Relaxed structures: Pm-3m CoGa(110) on R-3c Al2O3(01-12)

6 cells of CoGa(110) on 3 of Al2O3(01-12), with [1-11] along [01-1-1]; the film is strained by +4.1% and +2.5% in the plane and −2.3% along its normal. The learned potential PET-MAD placed the film on the substrate, for up to three pairs of terminations. DFT then relaxed up to 6 Å on each side of the interface, with the rest of the substrate held and the rest of the film rigid, and the same atoms of each slab alone.

The interface (60 Al, 36 Co, 36 Ga and 90 O atoms), relaxed in r2SCAN+rVV10:
222
Lattice="0 5.1145 0 -14.2472 0 0 0 0 40.96" pbc="T T F"
O -11.106 1.017 6.521
O -6.357 1.017 6.521
O -1.608 1.017 6.521
O -10.264 3.575 6.522
O -5.515 3.575 6.522
O -0.766 3.575 6.522
Al -9.633 0.123 6.93
Al -4.884 0.123 6.93
Al -0.135 0.123 6.93
Al -11.737 2.68 6.93
Al -6.988 2.68 6.93
Al -2.239 2.68 6.93
O -13.317 1.597 7.435
O -8.568 1.597 7.435
O -3.819 1.597 7.435
O -12.803 4.154 7.436
O -8.053 4.154 7.436
O -3.304 4.154 7.436
Al -11.89 0.474 8.21
Al -7.141 0.474 8.21
Al -2.392 0.474 8.21
Al -14.229 3.032 8.211
Al -9.48 3.032 8.211
Al -4.731 3.032 8.211
O -11.137 2.291 8.66
O -6.388 2.291 8.66
O -1.639 2.291 8.66
O -10.233 4.849 8.661
O -5.484 4.849 8.661
O -0.735 4.849 8.661
O -12.609 0.562 9.937
O -7.86 0.562 9.937
O -3.111 0.562 9.937
O -13.511 3.118 9.937
O -8.762 3.118 9.937
O -4.013 3.118 9.937
Al -11.872 2.348 10.322
Al -7.122 2.348 10.322
Al -2.373 2.348 10.322
Al -9.499 4.905 10.324
Al -4.75 4.905 10.324
Al -0.001 4.905 10.324
O -10.418 1.233 11.03
O -5.669 1.233 11.03
O -0.92 1.233 11.03
O -10.953 3.791 11.03
O -6.203 3.791 11.03
O -1.454 3.791 11.03
Al -11.873 0.119 11.738
Al -7.124 0.119 11.738
Al -2.374 0.119 11.738
Al -9.498 2.676 11.738
Al -4.749 2.676 11.738
Al 0 2.676 11.738
O -12.6 1.909 12.094
O -7.851 1.909 12.094
O -3.102 1.909 12.094
O -13.52 4.466 12.094
O -8.771 4.466 12.094
O -4.022 4.466 12.094
O -11.145 0.206 13.439
O -6.396 0.206 13.439
O -1.647 0.206 13.439
O -10.225 2.763 13.439
O -5.476 2.763 13.439
O -0.727 2.763 13.439
Al -11.873 1.996 13.794
Al -7.124 1.996 13.794
Al -2.374 1.996 13.794
Al -9.498 4.553 13.794
Al -4.749 4.553 13.794
Al 0 4.553 13.794
O -13.327 0.881 14.502
O -8.578 0.881 14.502
O -3.829 0.881 14.502
O -12.793 3.438 14.502
O -8.044 3.438 14.502
O -3.295 3.438 14.502
Al -9.498 2.323 15.21
Al -4.749 2.323 15.21
Al 0 2.323 15.21
Al -11.873 4.881 15.21
Al -7.124 4.881 15.21
Al -2.374 4.881 15.21
O -11.145 1.556 15.566
O -6.396 1.556 15.566
O -1.647 1.556 15.566
O -10.225 4.114 15.566
O -5.476 4.114 15.566
O -0.727 4.114 15.566
O -13.52 2.411 16.911
O -8.771 2.411 16.911
O -4.022 2.411 16.911
O -12.6 4.968 16.911
O -7.851 4.968 16.911
O -3.102 4.968 16.911
Al -11.873 1.643 17.266
Al -7.124 1.643 17.266
Al -2.374 1.643 17.266
Al -9.498 4.201 17.266
Al -4.749 4.201 17.266
Al 0 4.201 17.266
O -10.42 0.521 17.965
O -5.667 0.532 17.966
O -0.917 0.531 17.971
O -10.953 3.08 17.966
O -6.205 3.088 17.968
O -1.455 3.088 17.97
Al -9.496 1.958 18.665
Al -4.741 1.973 18.683
Al -0.001 1.973 18.689
Al -11.879 4.517 18.669
Al -7.122 4.53 18.676
Al -2.374 4.532 18.688
O -7.854 1.203 19.045
O -8.769 3.752 19.041
O -12.6 1.194 19.05
O -3.097 1.211 19.057
O -13.518 3.76 19.056
O -4.022 3.769 19.054
O -10.23 2.009 20.353
O -5.467 2.051 20.362
O -0.71 2.06 20.378
O -11.138 4.567 20.354
O -6.408 4.625 20.362
O -1.658 4.607 20.372
Al -11.879 1.262 20.749
Al -7.094 1.286 20.747
Al -9.495 3.806 20.732
Al -2.343 1.293 20.769
Al -0.037 3.845 20.765
Al -4.761 3.871 20.757
O -13.295 0.144 21.505
O -8.569 0.129 21.479
O -3.81 0.178 21.517
O -12.794 2.7 21.501
O -8.074 2.699 21.474
O -3.304 2.724 21.519
Al -9.52 1.584 22.105
Al -4.779 1.654 22.149
Al -11.825 4.161 22.093
Al -14.226 1.665 22.224
Al -7.139 4.191 22.164
Al -2.37 4.208 22.218
O -5.537 3.399 22.425
O -11.036 0.676 22.483
O -6.35 0.825 22.507
O -1.554 0.783 22.464
O -10.312 3.23 22.494
O -0.805 3.344 22.511
Co -10.808 0.396 24.473
Ga -1.223 0.827 24.505
Co -5.889 1.435 24.541
Ga -10.693 2.827 24.521
Co -1.135 3.381 24.532
Ga -5.787 4.025 24.468
Ga -8.306 0.847 24.567
Ga -3.513 2.484 24.56
Ga -13.083 4.362 24.6
Co -13.148 1.809 24.706
Co -8.157 3.428 24.681
Co -3.541 5.016 24.718
Ga -9.515 4.364 26.446
Ga -4.742 0.799 26.543
Ga -11.88 0.92 26.539
Co -9.538 1.792 26.539
Ga -7.078 2.477 26.509
Ga -2.337 4.218 26.535
Co -0.003 0.027 26.586
Co -2.335 1.694 26.565
Ga -0.019 2.616 26.562
Co -4.746 3.32 26.568
Co -11.852 3.49 26.583
Co -7.116 5.073 26.555
Co -10.669 0.034 28.488
Ga -8.309 0.867 28.473
Ga -1.182 0.859 28.513
Co -13.054 1.735 28.498
Co -5.928 1.686 28.507
Ga -3.55 2.535 28.5
Ga -10.672 2.592 28.505
Co -8.311 3.422 28.459
Co -1.183 3.418 28.525
Ga -5.934 4.244 28.494
Ga -13.049 4.294 28.509
Co -3.551 5.092 28.489
Co -14.239 0.007 30.447
Co -7.115 0.007 30.447
Co -9.49 1.712 30.447
Co -2.366 1.712 30.447
Co -11.865 3.417 30.447
Co -4.741 3.417 30.447
Ga -11.866 0.86 30.462
Ga -4.742 0.86 30.462
Ga -14.24 2.565 30.462
Ga -7.116 2.565 30.462
Ga -9.491 4.269 30.462
Ga -2.367 4.269 30.462
Co -10.68 0.006 32.378
Co -3.556 0.006 32.378
Ga -8.305 0.859 32.413
Ga -1.181 0.859 32.413
Co -13.054 1.71 32.378
Co -5.931 1.71 32.378
Ga -10.679 2.564 32.413
Ga -3.556 2.564 32.413
Co -8.305 3.415 32.378
Co -1.182 3.415 32.378
Ga -13.054 4.269 32.413
Ga -5.93 4.269 32.413
Co -14.238 0.009 34.264
Co -7.115 0.009 34.264
Co -9.489 1.714 34.264
Co -2.366 1.714 34.264
Co -11.864 3.419 34.264
Co -4.74 3.419 34.264
Ga -11.864 0.863 34.497
Ga -4.74 0.863 34.497
Ga -14.238 2.568 34.497
Ga -7.115 2.568 34.497
Ga -9.489 4.273 34.497
Ga -2.366 4.273 34.497

The strained slab of Pm-3m CoGa(110) alone (36 Co and 36 Ga atoms), relaxed in r2SCAN+rVV10:
72
Lattice="0 5.1145 0 -14.2472 0 0 0 0 23.04" pbc="T T F"
Ga -8.301 0.852 6.503
Ga -1.175 0.853 6.504
Ga -10.674 2.558 6.502
Ga -3.551 2.558 6.503
Ga -13.049 4.26 6.502
Ga -5.925 4.262 6.503
Co -3.552 0 6.737
Co -13.047 1.701 6.737
Co -5.926 1.702 6.736
Co -8.3 3.407 6.737
Co -1.176 3.409 6.737
Co -10.677 5.113 6.737
Ga -4.741 0.849 8.589
Ga -11.864 0.85 8.589
Co -9.49 1.699 8.623
Co -2.366 1.7 8.623
Ga -14.239 2.553 8.588
Ga -7.115 2.553 8.588
Co -11.864 3.404 8.623
Co -4.741 3.405 8.623
Ga -9.491 4.258 8.588
Ga -2.366 4.258 8.588
Co -14.239 5.11 8.623
Co -7.116 5.109 8.623
Ga -8.301 0.849 10.54
Ga -1.178 0.849 10.54
Ga -10.675 2.554 10.54
Ga -3.552 2.554 10.54
Ga -13.05 4.259 10.54
Ga -5.927 4.259 10.54
Co -13.05 1.701 10.554
Co -5.927 1.701 10.553
Co -8.301 3.406 10.553
Co -1.177 3.406 10.553
Co -10.676 5.11 10.553
Co -3.552 5.111 10.554
Ga -11.863 0.848 12.502
Ga -4.74 0.848 12.502
Co -9.488 1.7 12.487
Co -2.364 1.7 12.487
Ga -14.238 2.553 12.502
Ga -7.114 2.553 12.502
Co -11.862 3.405 12.487
Co -4.739 3.405 12.487
Ga -9.489 4.258 12.502
Ga -2.365 4.258 12.502
Co -14.237 5.11 12.487
Co -7.113 5.11 12.487
Co -13.052 1.699 14.418
Co -5.928 1.699 14.418
Co -8.303 3.404 14.418
Co -1.179 3.404 14.418
Co -10.677 5.109 14.418
Co -3.554 5.109 14.418
Ga -8.303 0.848 14.454
Ga -1.179 0.848 14.454
Ga -10.677 2.553 14.454
Ga -3.554 2.553 14.454
Ga -13.052 4.257 14.454
Ga -5.928 4.257 14.454
Co -9.487 1.703 16.304
Co -2.363 1.703 16.304
Co -11.861 3.408 16.304
Co -4.738 3.408 16.304
Co -14.236 5.112 16.304
Co -7.112 5.112 16.304
Ga -11.861 0.852 16.538
Ga -4.738 0.852 16.538
Ga -14.236 2.556 16.538
Ga -7.112 2.556 16.538
Ga -9.487 4.261 16.538
Ga -2.363 4.261 16.538
